Relaxed structures: MgS/Hg0.125Mg0.875S on GaAs(110)

Each layer is strained to the substrate's lattice, and an alloy is one quasirandom cell.

A superlattice of the two layers (Hg4Mg60S64), relaxed in r2SCAN:
128
Lattice="7.9917 0 0 0 11.302 0 0 0 32.0804" pbc="T T T"
S 5.992 4.241 0.98
Mg 4.015 5.678 0.994
Mg 7.971 5.677 0.99
S 1.997 9.882 0.98
S 5.994 9.867 0.993
Mg 4 11.283 0.992
Mg 7.986 11.279 1.003
S 1.998 4.312 1.088
S 3.997 1.409 2.98
S 7.989 1.412 2.982
Mg 1.998 2.815 3.013
Mg 5.992 2.825 2.976
S 3.999 7.073 2.997
S 7.989 7.071 2.995
Mg 1.998 8.479 2.982
Mg 5.994 8.48 2.996
Mg 0 0.001 4.979
Mg 3.996 0.001 4.981
S 1.998 4.24 4.997
S 5.993 4.237 4.975
Mg 3.996 5.65 4.984
Mg 7.991 5.65 4.984
S 1.998 9.892 4.979
S 5.994 9.895 4.988
S 0 1.416 6.973
S 3.996 1.414 6.978
Mg 1.998 2.824 6.985
Mg 5.993 2.826 6.974
S -0.001 7.066 6.978
S 3.996 7.066 6.976
Mg 1.998 8.477 6.974
Mg 5.994 8.477 6.978
Mg 3.996 0 8.974
S 1.998 4.242 8.975
S 5.993 4.24 8.969
Mg -0.001 5.652 8.973
Mg 3.996 5.652 8.97
S 1.998 9.891 8.97
S 5.993 9.891 8.972
Mg 0 11.3 8.963
S 0 1.414 10.952
S 3.996 1.411 10.972
Mg 1.999 2.823 10.964
Mg 5.993 2.824 10.964
S 0 7.068 10.967
S 3.996 7.071 10.959
Mg 1.998 8.48 10.967
Mg 5.994 8.479 10.967
S 2 4.248 12.95
Mg 3.997 5.653 12.949
Mg 0 11.295 12.939
Mg 3.996 0.001 12.973
S 5.991 4.245 12.953
Mg 7.99 5.654 12.963
S 1.999 9.889 12.967
S 5.993 9.89 12.965
S -0.001 1.484 14.87
Mg 2.016 2.846 14.945
Mg 5.989 8.458 14.948
S 3.996 1.419 14.97
Mg 5.976 2.853 14.962
S 3.997 7.042 14.95
S 0 7.057 14.964
Mg 2.003 8.459 14.953
Mg 3.994 0.022 16.977
Hg 7.987 0.004 16.963
S 2 4.241 16.952
S 5.993 4.24 16.975
Mg 0.002 5.651 16.969
Mg 3.995 5.654 16.966
S 2.081 9.818 16.974
S 5.907 9.821 16.965
S 3.999 1.412 18.985
Mg 2.014 2.838 18.953
Mg 5.98 2.851 18.991
S 4.002 7.054 18.974
S 7.989 7.066 18.971
Mg 2.004 8.456 18.997
Mg 5.991 8.461 18.986
S 0 1.474 19.064
S 2.003 4.321 20.886
S 5.989 4.253 20.995
Mg 4.012 5.676 20.983
Mg 7.976 5.674 20.983
S 2.004 9.874 20.992
S 5.994 9.864 20.982
Mg 0 11.269 20.979
Mg 4.003 11.285 20.975
S 7.922 1.409 22.936
S 4.086 1.342 23.002
Hg 2.031 2.865 22.993
Mg 5.983 2.867 23.007
S 3.995 7.044 22.999
S 7.99 7.057 23.003
Mg 2.002 8.459 22.992
Mg 5.987 8.459 22.986
Mg 3.994 0.003 25.035
S 5.991 4.242 25.027
Mg 4.012 5.678 25.029
Mg 7.975 5.673 25.025
S 2.076 9.809 25.025
S 5.898 9.791 25.026
S 2 4.306 25.104
Hg 7.975 11.278 25.051
S 3.998 1.408 27.033
Mg 2.012 2.827 27.043
Mg 5.977 2.852 27.044
S 7.985 7.066 27.037
S 7.986 1.472 27.132
S 4 7.052 27.051
Mg 2.001 8.455 27.052
Mg 5.988 8.457 27.054
S 1.999 4.305 28.979
Mg 7.975 5.668 29.045
S 1.999 9.877 29.044
S 5.993 9.866 29.043
Mg 4 11.283 29.023
S 5.988 4.246 29.056
Mg 4.008 5.671 29.059
Mg 7.987 11.276 29.056
S 4.081 1.336 31.049
S 7.913 1.341 31.07
Hg 2.006 2.836 31.083
Mg 5.997 2.841 31.056
S 3.996 7.07 31.066
S 7.99 7.065 31.057
Mg 1.997 8.477 31.053
Mg 5.993 8.478 31.056
